Relaxed structures: P4/mmm TiAlN2(001) [rock salt (100)] on I-42d MgGeP2(001)

4 cells of TiAlN2(001) on 1 of MgGeP2(001), with [010] along [100]; the film is strained by −1.7% and −1.7% in the plane and +1.7% along its normal. The learned potential PET-MAD placed the film on the substrate, for up to three pairs of terminations. DFT then relaxed up to 6 Å on each side of the interface, with the rest of the substrate held and the rest of the film rigid, and the same atoms of each slab alone.

The interface (12 Al, 7 Ge, 7 Mg, 24 N, 14 P and 12 Ti atoms), relaxed in r2SCAN+rVV10:
76
Lattice="5.7457 0 0 0 5.7457 0 0 0 44.8" pbc="T T F"
P 1.785 5.027 6.985
Mg 2.581 3.058 8.276
Ge 0.434 5.415 8.628
P 4.481 4.212 9.664
P 1.267 1.479 9.768
Mg 2.942 0.008 11.012
Ge 5.731 2.866 11.126
P 4.308 1.596 12.425
P 1.465 4.161 12.377
Mg 0 0 13.726
Ge 2.873 2.873 13.726
P 1.61 1.436 15.05
P 4.136 4.309 15.05
Ge 2.873 0 16.373
Mg 0 2.873 16.373
P 4.309 1.263 17.697
P 1.436 4.483 17.697
Ge 0 0 19.02
Mg 2.873 2.873 19.02
P 1.303 1.399 20.319
P 4.481 4.317 20.364
Ge 0.034 2.833 21.6
Mg 2.817 5.707 21.755
P 4.262 1.69 22.9
P 1.367 4.054 23.047
Mg 5.69 0.053 24.075
Ge 2.975 2.973 24.419
P 2.196 0.825 24.962
Ti 3.587 0.837 26.999
Ti 0.804 0.851 27.103
Ti 3.627 3.703 27.11
N 5.083 5.151 27.14
N 5.08 2.264 27.242
Ti 0.785 3.711 27.316
N 2.206 2.309 27.424
N 2.212 5.116 27.397
Al 5.059 2.248 29.278
Al 2.228 2.256 29.341
Al 2.23 5.162 29.331
Al 5.06 5.169 29.285
N 0.751 0.83 29.357
N 3.662 0.831 29.351
N 0.739 3.718 29.354
N 3.669 3.716 29.36
Ti 0.761 0.832 31.455
Ti 3.654 0.833 31.469
N 2.209 2.27 31.463
N 5.08 2.27 31.496
Ti 0.758 3.709 31.451
Ti 3.658 3.707 31.453
N 2.209 5.144 31.471
N 5.08 5.145 31.499
N 0.772 0.835 33.589
N 3.645 0.835 33.589
Al 2.208 2.271 33.589
Al 5.081 2.271 33.589
N 0.772 3.707 33.589
N 3.645 3.707 33.589
Al 2.208 5.144 33.589
Al 5.081 5.144 33.589
Ti 0.772 0.834 35.701
Ti 3.645 0.834 35.701
N 2.209 2.271 35.698
N 5.082 2.271 35.698
Ti 0.772 3.707 35.701
Ti 3.645 3.707 35.701
N 2.209 5.144 35.698
N 5.082 5.144 35.698
Al 2.208 2.274 37.804
Al 5.08 2.274 37.804
Al 2.208 5.147 37.804
Al 5.08 5.147 37.804
N 0.768 0.835 37.89
N 3.641 0.835 37.89
N 0.768 3.708 37.89
N 3.641 3.708 37.89

The strained slab of P4/mmm TiAlN2(001) [rock salt (100)] alone (12 Al, 24 N and 12 Ti atoms), relaxed in r2SCAN+rVV10:
48
Lattice="5.7457 0 0 0 5.7457 0 0 0 24" pbc="T T F"
Ti 0.776 0.813 6.727
Ti 3.648 0.813 6.727
N 5.085 2.25 6.665
N 2.212 2.25 6.665
Ti 0.775 3.686 6.727
Ti 3.649 3.686 6.727
N 2.212 5.123 6.665
N 5.085 5.123 6.665
N 0.776 0.814 8.77
N 3.649 0.814 8.77
Al 5.085 2.25 8.783
Al 2.212 2.25 8.783
N 0.775 3.686 8.77
N 3.649 3.686 8.77
Al 2.212 5.123 8.783
Al 5.085 5.123 8.783
Ti 0.776 0.813 10.895
Ti 3.649 0.813 10.895
N 2.212 2.25 10.882
N 5.085 2.25 10.882
Ti 0.776 3.686 10.895
Ti 3.649 3.686 10.895
N 2.212 5.123 10.882
N 5.085 5.123 10.882
N 0.776 0.813 13.003
N 3.649 0.813 13.003
Al 2.213 2.25 13.003
Al 5.086 2.25 13.003
N 0.776 3.686 13.003
N 3.649 3.686 13.003
Al 2.213 5.122 13.003
Al 5.086 5.122 13.003
Ti 0.777 0.813 15.115
Ti 3.649 0.813 15.115
N 2.213 2.249 15.112
N 5.086 2.249 15.112
Ti 0.777 3.686 15.115
Ti 3.649 3.686 15.115
N 2.213 5.122 15.112
N 5.086 5.122 15.112
Al 2.212 2.252 17.218
Al 5.085 2.252 17.218
Al 2.212 5.125 17.218
Al 5.085 5.125 17.218
N 0.772 0.814 17.304
N 3.645 0.814 17.304
N 0.772 3.687 17.304
N 3.645 3.687 17.304

The interface (12 Al, 7 Ge, 7 Mg, 24 N, 14 P and 12 Ti atoms), relaxed in r2SCAN+rVV10:
76
Lattice="5.7457 0 0 0 5.7457 0 0 0 44.8" pbc="T T F"
P 1.785 5.027 7.007
Mg 2.581 3.058 8.297
Ge 0.434 5.415 8.65
P 4.481 4.212 9.685
P 1.267 1.479 9.79
Mg 2.942 0.008 11.034
Ge 5.731 2.866 11.148
P 4.308 1.596 12.447
P 1.465 4.161 12.399
Mg 0 0 13.748
Ge 2.873 2.873 13.748
P 1.61 1.436 15.071
P 4.136 4.309 15.071
Ge 2.873 0 16.395
Mg 0 2.873 16.395
P 4.309 1.263 17.718
P 1.436 4.483 17.718
Ge 0 0 19.042
Mg 2.873 2.873 19.042
P 1.301 1.4 20.333
P 4.479 4.328 20.377
Ge 0.037 2.845 21.597
Mg 2.839 5.737 21.776
P 4.261 1.731 22.908
P 1.383 4.071 23.001
Mg 0.044 0.133 23.974
Ge 2.94 3.005 24.387
P 2.225 0.852 24.945
Al 3.454 3.685 26.864
Al 3.474 0.798 27.019
Al 0.692 0.866 26.952
N 4.923 5.128 27.214
N 4.915 2.249 27.261
N 2.01 2.338 27.434
Al 0.584 3.708 27.386
N 2.031 5.07 27.399
Ti 2.046 2.246 29.379
Ti 4.88 2.245 29.368
Ti 2.049 5.143 29.373
Ti 4.884 5.147 29.381
N 3.47 0.821 29.488
N 0.576 3.699 29.46
N 0.587 0.822 29.556
N 3.475 3.696 29.586
Al 0.589 3.696 31.543
Al 0.593 0.823 31.554
Al 3.464 0.823 31.566
N 2.025 2.261 31.611
N 4.904 2.258 31.596
Al 3.465 3.695 31.56
N 2.025 5.131 31.607
N 4.904 5.133 31.593
N 0.591 0.823 33.712
N 3.464 0.823 33.712
Ti 2.028 2.259 33.712
Ti 4.9 2.259 33.712
N 0.591 3.696 33.712
N 3.464 3.696 33.712
Ti 2.028 5.132 33.712
Ti 4.9 5.132 33.712
Al 0.592 0.824 35.814
Al 3.464 0.824 35.814
N 2.026 2.26 35.815
N 4.899 2.26 35.815
Al 0.592 3.697 35.814
Al 3.464 3.697 35.814
N 2.026 5.133 35.815
N 4.899 5.133 35.815
Ti 2.026 2.259 37.846
Ti 4.899 2.259 37.846
Ti 2.026 5.132 37.846
Ti 4.899 5.132 37.846
N 0.59 0.824 37.91
N 3.463 0.824 37.91
N 0.59 3.696 37.91
N 3.463 3.696 37.91

The strained slab of P4/mmm TiAlN2(001) [rock salt (100)] alone (12 Al, 24 N and 12 Ti atoms), relaxed in r2SCAN+rVV10:
48
Lattice="5.7457 0 0 0 5.7457 0 0 0 24" pbc="T T F"
N 2.045 2.252 6.677
N 4.918 2.252 6.677
N 2.045 5.125 6.677
N 4.918 5.125 6.677
Al 0.609 0.815 6.779
Al 3.481 0.815 6.779
Al 0.609 3.688 6.779
Al 3.481 3.688 6.779
N 0.608 0.815 8.853
N 3.481 0.815 8.853
Ti 2.045 2.252 8.863
Ti 4.918 2.252 8.863
N 0.608 3.688 8.853
N 3.481 3.688 8.853
Ti 2.045 5.125 8.863
Ti 4.918 5.125 8.863
Al 0.608 0.815 10.98
Al 3.481 0.815 10.98
N 2.045 2.252 10.989
N 4.918 2.252 10.989
Al 0.609 3.688 10.98
Al 3.481 3.688 10.98
N 2.045 5.125 10.989
N 4.918 5.125 10.989
N 0.608 0.815 13.103
N 3.481 0.815 13.103
Ti 2.045 2.252 13.103
Ti 4.918 2.252 13.103
N 0.608 3.688 13.103
N 3.481 3.688 13.103
Ti 2.045 5.125 13.103
Ti 4.918 5.125 13.103
Al 0.609 0.816 15.205
Al 3.482 0.816 15.205
N 2.043 2.252 15.206
N 4.916 2.252 15.206
Al 0.609 3.689 15.205
Al 3.482 3.689 15.205
N 2.043 5.125 15.206
N 4.916 5.125 15.206
Ti 2.043 2.252 17.237
Ti 4.916 2.252 17.237
Ti 2.043 5.125 17.237
Ti 4.916 5.125 17.237
N 0.607 0.816 17.301
N 3.48 0.816 17.301
N 0.607 3.689 17.301
N 3.48 3.689 17.301
